Relaxed structures from a DFT study of the etch step CF4(g) → CF3 (on 3 Ti) + F (on 3 Ti) (CF4 breaking its C-F bond) on bare Ti(0001)

They can include metastable forms and reference structures, such as a clean host or a free molecule. Learned potentials proposed many of the starting structures, and made any amorphous part.

A slab (CF4Ti64, net moment 0.6 μB), relaxed in r2SCAN+rVV10 with the first 32 atoms held:
69
Lattice="11.7103 0 0 -5.8552 10.1414 0 0 0 27.5" pbc="T T F"
Ti 0 1.69 6
Ti 2.928 1.69 6
Ti 5.855 1.69 6
Ti 8.783 1.69 6
Ti -1.464 4.226 6
Ti 1.464 4.226 6
Ti 4.391 4.226 6
Ti 7.319 4.226 6
Ti -2.928 6.761 6
Ti 0 6.761 6
Ti 2.928 6.761 6
Ti 5.855 6.761 6
Ti -4.391 9.296 6
Ti -1.464 9.296 6
Ti 1.464 9.296 6
Ti 4.391 9.296 6
Ti 1.464 0.845 8.313
Ti 4.391 0.845 8.313
Ti 7.319 0.845 8.313
Ti 10.246 0.845 8.313
Ti 0 3.381 8.313
Ti 2.928 3.381 8.313
Ti 5.855 3.381 8.313
Ti 8.783 3.381 8.313
Ti -1.464 5.916 8.313
Ti 1.464 5.916 8.313
Ti 4.391 5.916 8.313
Ti 7.319 5.916 8.313
Ti -2.928 8.451 8.313
Ti 0 8.451 8.313
Ti 2.928 8.451 8.313
Ti 5.855 8.451 8.313
Ti 0.002 1.692 10.773
Ti 2.929 1.689 10.772
Ti 5.856 1.691 10.774
Ti 8.783 1.69 10.773
Ti -1.46 4.225 10.772
Ti 1.463 4.226 10.771
Ti 4.394 4.227 10.772
Ti 7.32 4.226 10.773
Ti -2.926 6.761 10.773
Ti 0.002 6.762 10.771
Ti 2.929 6.76 10.772
Ti 5.856 6.762 10.774
Ti -4.391 9.295 10.773
Ti -1.463 9.297 10.773
Ti 1.466 9.298 10.772
Ti 4.395 9.296 10.773
Ti 1.466 0.845 12.972
Ti 4.394 0.846 12.975
Ti 7.32 0.846 12.975
Ti 10.249 0.846 12.972
Ti 0.003 3.38 12.973
Ti 2.929 3.381 12.97
Ti 5.857 3.381 12.974
Ti 8.786 3.381 12.971
Ti -1.461 5.916 12.97
Ti 1.466 5.915 12.971
Ti 4.393 5.916 12.974
Ti 7.321 5.916 12.975
Ti -2.925 8.451 12.975
Ti 0.002 8.451 12.971
Ti 2.929 8.451 12.972
Ti 5.857 8.451 12.976
F 0 3.808 16.485
F -1.159 5.635 16.548
F 1.002 5.726 16.494
C -0.041 5.049 16.951
F -0.006 5.024 18.272

A slab (CF4Ti64, net moment 0.6 μB), relaxed in r2SCAN+rVV10 with the first 32 atoms held:
69
Lattice="11.7103 0 0 -5.8552 10.1414 0 0 0 27.5" pbc="T T F"
Ti 0 1.69 6
Ti 2.928 1.69 6
Ti 5.855 1.69 6
Ti 8.783 1.69 6
Ti -1.464 4.226 6
Ti 1.464 4.226 6
Ti 4.391 4.226 6
Ti 7.319 4.226 6
Ti -2.928 6.761 6
Ti 0 6.761 6
Ti 2.928 6.761 6
Ti 5.855 6.761 6
Ti -4.391 9.296 6
Ti -1.464 9.296 6
Ti 1.464 9.296 6
Ti 4.391 9.296 6
Ti 1.464 0.845 8.313
Ti 4.391 0.845 8.313
Ti 7.319 0.845 8.313
Ti 10.246 0.845 8.313
Ti 0 3.381 8.313
Ti 2.928 3.381 8.313
Ti 5.855 3.381 8.313
Ti 8.783 3.381 8.313
Ti -1.464 5.916 8.313
Ti 1.464 5.916 8.313
Ti 4.391 5.916 8.313
Ti 7.319 5.916 8.313
Ti -2.928 8.451 8.313
Ti 0 8.451 8.313
Ti 2.928 8.451 8.313
Ti 5.855 8.451 8.313
Ti 0.003 1.687 10.773
Ti 2.924 1.689 10.772
Ti 5.857 1.693 10.772
Ti 8.782 1.692 10.773
Ti -1.462 4.225 10.772
Ti 1.464 4.228 10.772
Ti 4.39 4.225 10.773
Ti 7.319 4.23 10.772
Ti -2.93 6.76 10.774
Ti 0 6.763 10.775
Ti 2.929 6.762 10.774
Ti 5.855 6.756 10.772
Ti -4.39 9.3 10.772
Ti -1.463 9.294 10.773
Ti 1.462 9.297 10.774
Ti 4.388 9.297 10.769
Ti 1.466 0.847 12.979
Ti 4.392 0.847 12.968
Ti 7.319 0.846 12.975
Ti 10.247 0.845 12.971
Ti 0 3.38 12.97
Ti 2.927 3.381 12.971
Ti 5.856 3.385 12.972
Ti 8.781 3.384 12.972
Ti -1.465 5.917 12.973
Ti 1.463 5.916 12.974
Ti 4.39 5.915 12.976
Ti 7.318 5.919 12.979
Ti -2.928 8.453 12.972
Ti 0 8.453 12.977
Ti 2.926 8.453 12.974
Ti 5.852 8.451 12.964
F 1.406 0.966 16.348
F 5.489 9.917 16.704
F -4.262 9.019 16.886
C -4.967 10.123 17.074
F 0.923 0.318 18.352
